Relaxed structures from a DFT study of the aqueous cleavage of the Si-O bond of Si(OH)F2-OSiH3 (a cluster model of SiO2) by HF2⁻; 6 further explicit waters

They can include metastable forms and fragments. Learned potentials proposed many of the starting structures.

The reactants' complex (4 F, 17 H, 8 O and 2 Si atoms, charge -1, singlet), relaxed in B3LYP-D4 in a continuum of water:
31
pbc="F F F"
O 0.248 1.649 1.158
Si -1.333 1.817 1.308
F -2.037 2.106 -0.1
F -1.657 3.151 2.143
O -2.055 0.627 2.086
Si -2.273 -0.977 2.433
F -1.194 -0.744 -0.517
F 0.477 -2.287 -0.275
O 2.133 -1.335 -2.309
O 1.884 -0.644 1.458
O -3.744 -0.851 -1.372
O 3.496 0.346 -0.507
O 0.081 0.579 -2.555
O 1.536 2.252 -0.96
H 0.759 1.943 0.313
H -2.782 -1.037 3.823
H -0.99 -1.703 2.343
H -3.279 -1.553 1.516
H -0.356 -1.557 -0.388
H 2.741 -0.777 -1.777
H 1.597 -1.798 -1.633
H 1.42 -1.316 0.916
H 1.263 0.114 1.477
H -2.816 -0.843 -1.044
H -4.267 -1.103 -0.597
H 4.435 0.412 -0.277
H 3.036 -0.032 0.288
H -0.484 0.191 -1.852
H 0.809 -0.08 -2.638
H 1.002 1.737 -1.619
H 2.35 1.709 -0.843

The products' complex (4 F, 17 H, 8 O and 2 Si atoms, charge -1, singlet), relaxed in B3LYP-D4 in a continuum of water:
31
pbc="F F F"
O 1.455 0.79 1.549
Si 2.059 -0.669 1.084
F 1.468 -1.386 2.516
F 1.173 -1.741 0.221
O -1.41 -1.082 -1.731
Si -1.722 -2.626 -1.241
F 2.678 -0.051 -0.388
F 3.57 -1.128 1.502
O 1.73 3.061 0.133
O -1.207 -1.792 3.016
O -2.159 1.082 -0.447
O -1.262 0.882 2.133
O -0.145 2.513 -1.769
O 0.915 0.151 -2.547
H -1.754 -0.294 -1.204
H -3.012 -3.106 -1.804
H -1.805 -2.722 0.238
H -0.632 -3.49 -1.748
H -1.555 -2.358 2.309
H 2.587 3.159 -0.308
H 1.075 2.957 -0.602
H -0.242 -1.758 2.85
H -0.29 0.915 1.98
H 1.624 1.578 0.966
H -1.858 1.015 0.496
H 0.141 -0.398 -2.281
H -1.403 -0.033 2.462
H 0.257 1.693 -2.166
H -0.32 3.115 -2.509
H 1.571 0.022 -1.834
H -1.524 1.7 -0.876

An intermediate (4 F, 17 H, 8 O and 2 Si atoms, charge -1, singlet), relaxed in B3LYP-D4 in a continuum of water:
31
pbc="F F F"
O -0.574 -0.422 -1.731
Si -1.649 -1.344 -0.872
F -0.905 -2.748 -1.447
F -3.068 -1.839 -1.532
O -1.329 -1.787 0.711
Si -2.121 -1.574 2.149
F -2.501 0.07 -0.309
F 3.578 0.396 -2.165
O 2.271 2.447 -0.839
O 1.457 -1.516 1.065
O -0.365 2.29 -1.678
O 1.306 1.283 1.479
O 1.975 -1.275 -1.607
O -1.322 2.148 0.958
H -0.602 0.569 -1.674
H -1.878 -0.223 2.705
H -3.577 -1.785 1.972
H -1.581 -2.585 3.087
H 1.869 -2.126 1.695
H 2.798 1.776 -1.318
H 2.015 2.012 0.011
H 0.516 -1.787 1.001
H 0.36 1.524 1.37
H 1.05 -0.947 -1.778
H -0.775 2.501 -0.815
H -1.876 2.626 1.593
H 1.345 0.307 1.385
H 2.872 -0.343 -1.919
H 1.973 -1.433 -0.631
H -1.867 1.402 0.63
H 0.602 2.38 -1.495

An intermediate (4 F, 17 H, 8 O and 2 Si atoms, charge -1, singlet), relaxed in B3LYP-D4 in a continuum of water:
31
pbc="F F F"
O 1.247 0.383 1.079
Si 1.332 -1.371 0.472
F 0.634 -1.836 1.968
F 1.448 -2.981 -0.051
O -0.256 -1.208 -0.246
Si -1.153 -2.359 -0.991
F 2.07 -0.773 -0.949
F 2.867 -1.476 1.185
O 1.971 2.4 -0.426
O -1.827 -1.254 2.903
O -1.67 1.134 -0.275
O -0.886 1.246 2.422
O -0.202 2.487 -2.05
O 0.877 0.17 -3.251
H -1.14 0.297 -0.278
H -1.477 -3.498 -0.093
H -0.508 -2.894 -2.217
H -2.432 -1.718 -1.393
H -2.528 -1.486 2.275
H 1.532 1.127 0.459
H 2.748 2.177 -0.962
H -0.998 -1.593 2.499
H -0.727 1.772 3.22
H 0.454 0.696 1.603
H -1.545 1.463 0.636
H 0.471 1.009 -2.949
H -1.33 0.41 2.716
H 1.235 2.529 -1.077
H -0.635 3.283 -2.391
H 1.264 -0.207 -2.436
H -0.835 2.071 -1.4

An intermediate (4 F, 17 H, 8 O and 2 Si atoms, charge -1, singlet), relaxed in B3LYP-D4 in a continuum of water:
31
pbc="F F F"
O 1.279 0.466 0.994
Si 1.355 -1.185 0.54
F 0.577 -1.686 1.992
F 1.257 -2.797 -0.015
O -0.381 -1.051 -0.258
Si -1.238 -2.332 -0.936
F 2.036 -0.741 -0.968
F 2.88 -1.458 1.198
O 2.1 2.665 -0.243
O -1.878 -1.089 2.932
O -1.582 1.153 -0.282
O -1.025 1.448 2.386
O -0.012 2.527 -2.003
O 0.897 0.201 -3.244
H -0.857 -0.113 -0.264
H -0.55 -2.853 -2.135
H -2.535 -1.737 -1.335
H -1.47 -3.396 0.06
H -2.565 -1.368 2.309
H 1.85 1.808 0.208
H 2.953 2.491 -0.667
H -1.035 -1.414 2.546
H -1.187 2.115 3.07
H 0.571 0.731 1.609
H -1.443 1.478 0.637
H 0.221 -0.416 -3.562
H -1.447 0.611 2.702
H 0.774 2.673 -1.421
H 0.246 1.742 -2.54
H 1.26 -0.212 -2.43
H -1.048 1.743 -0.88

An intermediate (4 F, 17 H, 8 O and 2 Si atoms, charge -1, singlet), relaxed in B3LYP-D4 in a continuum of water:
31
pbc="F F F"
O 1.514 -1.196 -0.054
Si 1.575 0.609 0.338
F 0.785 0.22 1.79
F 3.095 0.377 1.022
O 1.521 2.279 0.713
Si 1.862 3.626 -0.133
F 1.637 -2.037 -2.333
F 2.215 0.847 -1.203
O -0.489 -0.706 -2.66
O -2.448 -1.825 -1.031
O -1.326 -1.023 2.909
O -2.431 0.32 0.806
O -0.519 -2.696 0.78
O -0.13 0.756 -0.482
H 1.624 -1.526 -1.047
H 3.298 3.71 -0.516
H 1.052 3.742 -1.376
H 1.551 4.8 0.726
H -3.001 1.08 0.997
H -0.268 0.249 -1.337
H 0.358 -1.257 -2.652
H -0.537 -0.266 -3.521
H -2.225 -0.102 1.674
H -0.489 -0.534 2.774
H -1.484 -1.044 3.864
H -1.84 -1.469 -1.716
H -2.629 -1.052 -0.456
H -1.22 -2.481 0.117
H -0.854 -2.306 1.614
H -0.952 0.631 0.07
H 0.752 -1.726 0.327

An intermediate (4 F, 17 H, 8 O and 2 Si atoms, charge -1, singlet), relaxed in B3LYP-D4 in a continuum of water:
31
pbc="F F F"
O 1.144 0.295 1.051
Si 1.21 -1.35 0.474
F 0.441 -1.931 1.923
F 1.267 -2.967 -0.109
O -0.399 -1.197 -0.314
Si -1.255 -2.411 -1.024
F 1.991 -0.811 -0.971
F 2.74 -1.589 1.19
O 2.021 2.55 -0.01
O -1.737 -0.777 2.99
O -1.537 1.044 -0.469
O -1.887 1.73 1.994
O 0.053 2.443 -1.877
O 0.832 0.165 -3.189
H -1.041 0.127 -0.393
H -1.547 -3.53 -0.095
H -0.604 -2.949 -2.244
H -2.554 -1.813 -1.436
H -0.94 -1.222 2.62
H 1.748 1.67 0.386
H 2.915 2.411 -0.356
H -1.645 -0.848 3.952
H -1.174 2.271 2.367
H 0.366 0.495 1.588
H -1.647 1.394 0.483
H 1.25 -0.246 -2.397
H -1.813 0.843 2.441
H 0.817 2.58 -1.257
H 0.355 1.708 -2.467
H 1.546 0.24 -3.84
H -0.918 1.674 -1.012
